Relaxed surfaces of SnBi3In5 (P-43m)

Miller indices refer to the conventional cell with roughly a = 6.8 Å. A slab's termination, or an adsorbate's site, needn't be the most stable one. Unless it was free, the lattice is the bulk crystal's, which may come from another functional.

A (100) slab (6 Bi, 10 In and 2 Sn atoms), relaxed in r2SCAN+rVV10 with the first 9 atoms held:
18
Lattice="6.8299 0 0 0 6.8299 0 0 0 26.4976" pbc="T T F"
Bi 3.415 0 10.645
Bi 0 3.415 10.645
In 3.415 3.415 10.645
In 5.208 1.622 12.438
In 1.622 5.208 12.438
Sn 0 0 14.06
Bi 3.415 3.415 14.06
In 1.622 1.622 15.682
In 5.208 5.208 15.682
Bi 3.245 4.928 6.909
In 1.836 2.712 8.254
Sn 1.383 6.728 8.369
In 5.485 5.485 8.927
Bi 6.811 3.393 17.459
Bi 3.413 6.821 17.452
In 3.087 3.719 18.099
In 0.399 6.402 18.205
In 5.161 1.639 19.485

A (110) slab (9 Bi, 15 In and 3 Sn atoms), relaxed in r2SCAN+rVV10 with the first 9 atoms held:
27
Lattice="6.8299 0 0 0 9.6589 0 0 0 26.6543" pbc="T T F"
Bi 0 0 12.059
In 3.415 0 12.059
In 5.208 2.535 12.059
Sn 0 4.829 12.059
In 5.208 7.123 12.059
In 1.622 4.829 14.353
Bi 3.415 2.415 14.474
Bi 3.415 7.244 14.474
In 1.622 0 14.595
Sn 0.308 0 6.827
Bi 0.184 4.829 7.084
In 3.577 4.829 7.224
In 5.718 2.241 7.896
In 5.718 7.418 7.896
In 1.531 0 9.416
Bi 3.355 2.453 9.676
In 1.506 4.829 9.725
Bi 3.355 7.206 9.676
In 3.729 4.829 16.561
Sn 0.102 0 16.937
Bi 0.058 4.829 16.915
In 5.226 2.23 17.038
In 5.226 7.428 17.038
In 2.287 0 18.7
In 2.203 4.829 18.992
Bi 3.722 2.367 19.604
Bi 3.722 7.292 19.604

A (210) slab (24 Bi, 40 In and 8 Sn atoms), relaxed in r2SCAN+rVV10 with the first 28 atoms held:
72
Lattice="13.6597 0 0 0 15.272 0 0 0 26.6776" pbc="T T F"
In 1.622 3.78 11.162
In 8.452 3.78 11.162
Bi 3.415 6.109 11.812
Bi 10.245 6.109 11.812
Bi 0 13.745 11.812
In 3.415 13.745 11.812
Bi 6.83 13.745 11.812
In 10.245 13.745 11.812
In 1.622 8.438 12.461
In 8.452 8.438 12.461
In 5.208 0.878 12.613
In 12.038 0.878 12.613
Sn 0 3.054 13.339
Sn 6.83 3.054 13.339
Bi 3.415 10.69 13.339
Bi 10.245 10.69 13.339
In 5.208 5.231 14.064
In 12.038 5.231 14.064
In 1.622 12.943 14.217
In 8.452 12.943 14.217
Bi 3.415 0 14.866
Bi 10.245 0 14.866
Bi 0 7.636 14.866
In 3.415 7.636 14.866
Bi 6.83 7.636 14.866
In 10.245 7.636 14.866
In 1.622 2.329 15.515
In 8.452 2.329 15.515
Bi 3.102 6.929 7.432
Bi 4.148 11.757 8.429
Bi 0.778 4.916 8.468
Bi 10.892 12.708 8.536
Bi 7.077 4.569 8.632
In 10.468 4.445 8.694
In 2.388 9.459 8.713
In 3.943 4.083 8.782
Sn 13.161 14.651 8.912
In 2.196 13.827 9.042
In 8.388 14.602 9.169
In 6.348 1.627 9.316
In 12.957 2.286 9.341
In 5.213 6.834 9.547
In 12.534 6.611 9.973
Sn 6.939 9.009 10.129
Bi 3.344 1.349 10.192
Sn 0.03 9.169 10.21
Bi 10.18 1.571 10.301
In 8.672 11.336 10.294
In 12.099 11.342 10.989
In 5.327 11.182 11.094
In 12.157 10.199 15.584
In 5.269 10.039 15.689
Bi 3.35 4.538 16.376
In 1.842 10.045 16.384
Bi 10.174 4.759 16.485
Sn 6.86 12.211 16.468
Sn 0.11 12.372 16.548
In 5.704 14.77 16.705
In 12.043 14.547 17.13
In 6.127 3.823 17.336
In 13.178 4.482 17.362
In 1.558 6.778 17.508
In 9.026 7.554 17.636
Sn 6.331 6.73 17.766
In 10.772 2.026 17.896
Bi 0.247 1.54 18.046
In 3.638 1.664 17.983
In 9.218 11.922 17.964
Bi 4.062 8.673 18.141
Bi 7.608 1.193 18.209
Bi 10.978 9.624 18.249
Bi 9.932 14.452 19.246

A (111) slab (9 Bi, 15 In and 3 Sn atoms), relaxed in r2SCAN+rVV10 with the first 9 atoms held:
27
Lattice="9.6589 0 0 4.8294 8.3648 0 0 0 25.4516" pbc="T T F"
In 9.659 5.577 11.173
In 2.535 1.464 11.37
In 7.123 1.464 11.37
In 4.829 5.437 11.37
Sn 4.829 2.788 12.307
Bi 9.659 2.788 12.307
Bi 7.244 6.971 12.307
Bi 12.074 6.971 12.307
In 9.659 5.577 14.278
In 0 0 6.446
In 4.829 0.026 8.148
In 2.437 4.17 8.148
In 7.222 4.17 8.148
Bi 2.25 1.299 8.327
Bi 7.409 1.299 8.327
Sn 9.659 5.577 8.299
Bi 4.829 5.767 8.327
In 0 0 10.321
In 4.829 2.788 15.067
Sn 0 0 15.313
In 9.659 2.818 15.45
In 7.27 6.956 15.45
In 12.048 6.956 15.45
Bi 4.829 0.121 16.468
Bi 2.52 4.122 16.468
Bi 7.139 4.122 16.468
In 4.829 2.788 18.261

A (221) slab (15 Bi, 25 In and 5 Sn atoms), relaxed in r2SCAN+rVV10 with the first 17 atoms held:
45
Lattice="9.6589 0 0 4.8294 14.4883 0 0 0 25.2455" pbc="T T F"
In 9.659 5.514 10.702
In 4.829 0 11.186
Bi 2.415 7.244 11.186
Bi 7.244 7.244 11.186
In 2.294 1.69 11.783
In 7.365 1.69 11.783
Bi 4.829 3.22 12.324
Sn 9.659 3.22 12.324
In 4.829 12.033 12.751
In 9.659 11.953 12.978
In 4.829 6.439 13.462
Bi 7.244 13.683 13.462
Bi 12.074 13.683 13.462
In 7.365 8.13 14.06
In 11.953 8.13 14.06
Bi 4.829 9.659 14.601
Sn 9.659 9.659 14.601
Sn 4.829 5.373 7.486
In 9.659 13.542 7.504
Bi 9.659 5.046 7.729
In 2.6 3.699 8.108
In 7.059 3.699 8.108
In 9.659 8.03 8.683
Bi 2.575 0.858 8.894
Bi 7.084 0.858 8.894
In 4.829 14.016 9.063
In 7.257 9.86 9.905
In 12.06 9.86 9.905
Sn 4.829 11.318 9.917
Bi 9.659 11.552 9.991
In 4.829 5.528 10.341
In 9.659 4.066 14.944
In 4.829 3.968 15.275
In 4.829 13.855 15.499
Bi 2.376 5.729 15.829
Bi 7.282 5.729 15.829
In 2.706 0.43 16.398
In 6.952 0.43 16.398
In 9.659 11.349 16.85
In 4.829 11.302 17.004
Bi 9.659 1.943 17.065
Sn 4.829 2.073 17.354
In 9.659 5.162 17.873
Bi 7.276 12.461 18.118
Bi 12.042 12.461 18.118

A (211) slab (12 Bi, 20 In and 4 Sn atoms), relaxed in r2SCAN+rVV10 with the first 18 atoms held:
36
Lattice="9.6589 0 0 0 11.8297 0 0 0 24.219" pbc="T T F"
Bi 2.415 7.886 10.018
Bi 7.244 7.886 10.018
In 2.535 10.893 10.088
In 7.123 10.893 10.088
In 0 3.007 11.273
Bi 0 0 11.412
Sn 4.829 0 11.412
In 4.829 2.81 11.412
In 4.829 5.915 11.412
Bi 2.415 3.943 12.807
Bi 7.244 3.943 12.807
In 2.294 6.95 12.876
In 7.365 6.95 12.876
In 4.829 10.893 14.061
In 0 1.972 14.201
Sn 0 7.886 14.201
Bi 4.829 7.886 14.201
In 0 10.696 14.201
Bi 3.289 11.527 7.258
Bi 6.37 11.527 7.258
In 4.829 7.372 7.99
In 2.589 2.397 8.077
In 7.07 2.397 8.077
In 0 9.864 8.435
Sn 0 3.628 8.48
Bi 4.829 4.166 8.672
In 0 6.408 9.221
In 2.73 2.73 15.594
In 6.929 2.73 15.594
Bi 2.435 11.563 15.781
Bi 7.224 11.563 15.781
In 0 5.793 16.017
In 4.829 5.704 16.071
Bi 0 3.239 17.126
In 4.829 9.825 17.051
Sn 4.829 3.365 17.523

A (310) slab (15 Bi, 25 In and 5 Sn atoms), relaxed in r2SCAN+rVV10 with the first 13 atoms held:
45
Lattice="6.8299 0 0 0 21.5979 0 0 0 25.3669" pbc="T T F"
In 5.208 4.212 11.55
Bi 3.415 9.719 11.604
Bi 3.415 20.518 11.604
In 5.208 15.226 11.658
In 1.622 1.134 12.576
Bi 0 6.479 12.683
In 3.415 6.479 12.683
Sn 0 17.278 12.683
In 1.622 11.825 12.791
In 5.208 19.33 13.709
Bi 3.415 3.24 13.763
In 5.208 8.747 13.817
Bi 3.415 14.039 13.763
Bi 3.07 0.301 7.706
In 1.562 14.218 7.955
In 4.332 19.074 7.967
Bi 0.622 19.802 8.285
Sn 6.147 7.8 8.409
In 6.507 16.673 8.574
In 2.57 2.957 9.004
Bi 3.825 5.746 9.348
Bi 3.474 16.272 9.454
In 5.4 0.084 9.623
In 5.825 10.247 9.895
In 3.52 12.838 10.062
In 1.566 7.578 10.273
Sn 0.146 2.303 10.453
Bi 0.088 12.995 10.499
In 1.675 18.335 10.669
In 1.739 16.311 14.677
Bi 0.02 0.098 14.797
In 3.307 21.432 14.798
In 1.414 5.102 14.944
Sn 6.68 10.974 14.88
In 1.849 9.241 15.779
In 5.528 13.463 15.767
Bi 3.632 7.093 16.011
Bi 3.528 18.396 16.124
Sn 0.159 2.731 16.415
In 4.197 2.1 16.487
In 6.373 18.183 17.048
In 3.565 15.311 17.23
Bi 0.439 15.362 17.226
In 1.389 20.457 17.158
Bi 1.997 1.494 18.398
